Relaxed structures: Sc4Co3Ga

In Sc4Co3Ga, one Ga atom in 4 was replaced by Zn or Pb. All runs used one cell of 32 atoms, in which the atoms and the lattice relaxed.

Zn substituting for Ga in Sc4Co3Ga (P4/mmm), 1 in 4, spin-polarized, relaxed in PBEsol:
{"group": "I4/mmm", "cell": {"a": 6.224, "c": 25.512}, "sites": [["Co", "4d", 0, 0.5, 0.25], ["Co", "4e", 0, 0, 0.1288], ["Co", "4e", 0, 0, 0.25], ["Co", "4e", 0, 0, 0.3706], ["Co", "8g", 0, 0.5, 0.1292], ["Ga", "2a", 0, 0, 0], ["Ga", "4c", 0, 0.5, 0], ["Sc", "16m", 0.2491, 0.2491, 0.4287], ["Sc", "16m", 0.25, 0.25, 0.1904], ["Zn", "2b", 0, 0, 0.5]]}

Zn substituting for Ga in Sc4Co3Ga (P4/mmm), 1 in 4, spin-polarized, relaxed in r2SCAN (doubtful):
{"group": "I4/mmm", "cell": {"a": 6.373, "c": 25.862}, "sites": [["Co", "4d", 0, 0.5, 0.25], ["Co", "4e", 0, 0, 0.1262], ["Co", "4e", 0, 0, 0.2501], ["Co", "4e", 0, 0, 0.3732], ["Co", "8g", 0, 0.5, 0.1267], ["Ga", "2a", 0, 0, 0], ["Ga", "4c", 0, 0.5, 0], ["Sc", "16m", 0.2491, 0.2491, 0.4296], ["Sc", "16m", 0.25, 0.25, 0.1899], ["Zn", "2b", 0, 0, 0.5]]}

Pb substituting for Ga in Sc4Co3Ga (P4/mmm), 1 in 4, spin-polarized, relaxed in PBEsol:
{"group": "I4/mmm", "cell": {"a": 6.215, "c": 26.212}, "sites": [["Co", "4d", 0, 0.5, 0.25], ["Co", "4e", 0, 0, 0.132], ["Co", "4e", 0, 0, 0.2497], ["Co", "4e", 0, 0, 0.3689], ["Co", "8g", 0, 0.5, 0.1314], ["Ga", "2a", 0, 0, 0], ["Ga", "4c", 0, 0.5, 0], ["Pb", "2b", 0, 0, 0.5], ["Sc", "16m", 0.2457, 0.2457, 0.0754], ["Sc", "16m", 0.2495, 0.2495, 0.3082]]}

Pb substituting for Ga in Sc4Co3Ga (P4/mmm), 1 in 4, spin-polarized, relaxed in r2SCAN (doubtful):
{"group": "I4/mmm", "cell": {"a": 6.405, "c": 26.191}, "sites": [["Co", "4d", 0, 0.5, 0.25], ["Co", "4e", 0, 0, 0.1289], ["Co", "4e", 0, 0, 0.2498], ["Co", "4e", 0, 0, 0.3723], ["Co", "8g", 0, 0.5, 0.1279], ["Ga", "2a", 0, 0, 0], ["Ga", "4c", 0, 0.5, 0], ["Pb", "2b", 0, 0, 0.5], ["Sc", "16m", 0.2445, 0.2445, 0.073], ["Sc", "16m", 0.2495, 0.2495, 0.3093]]}
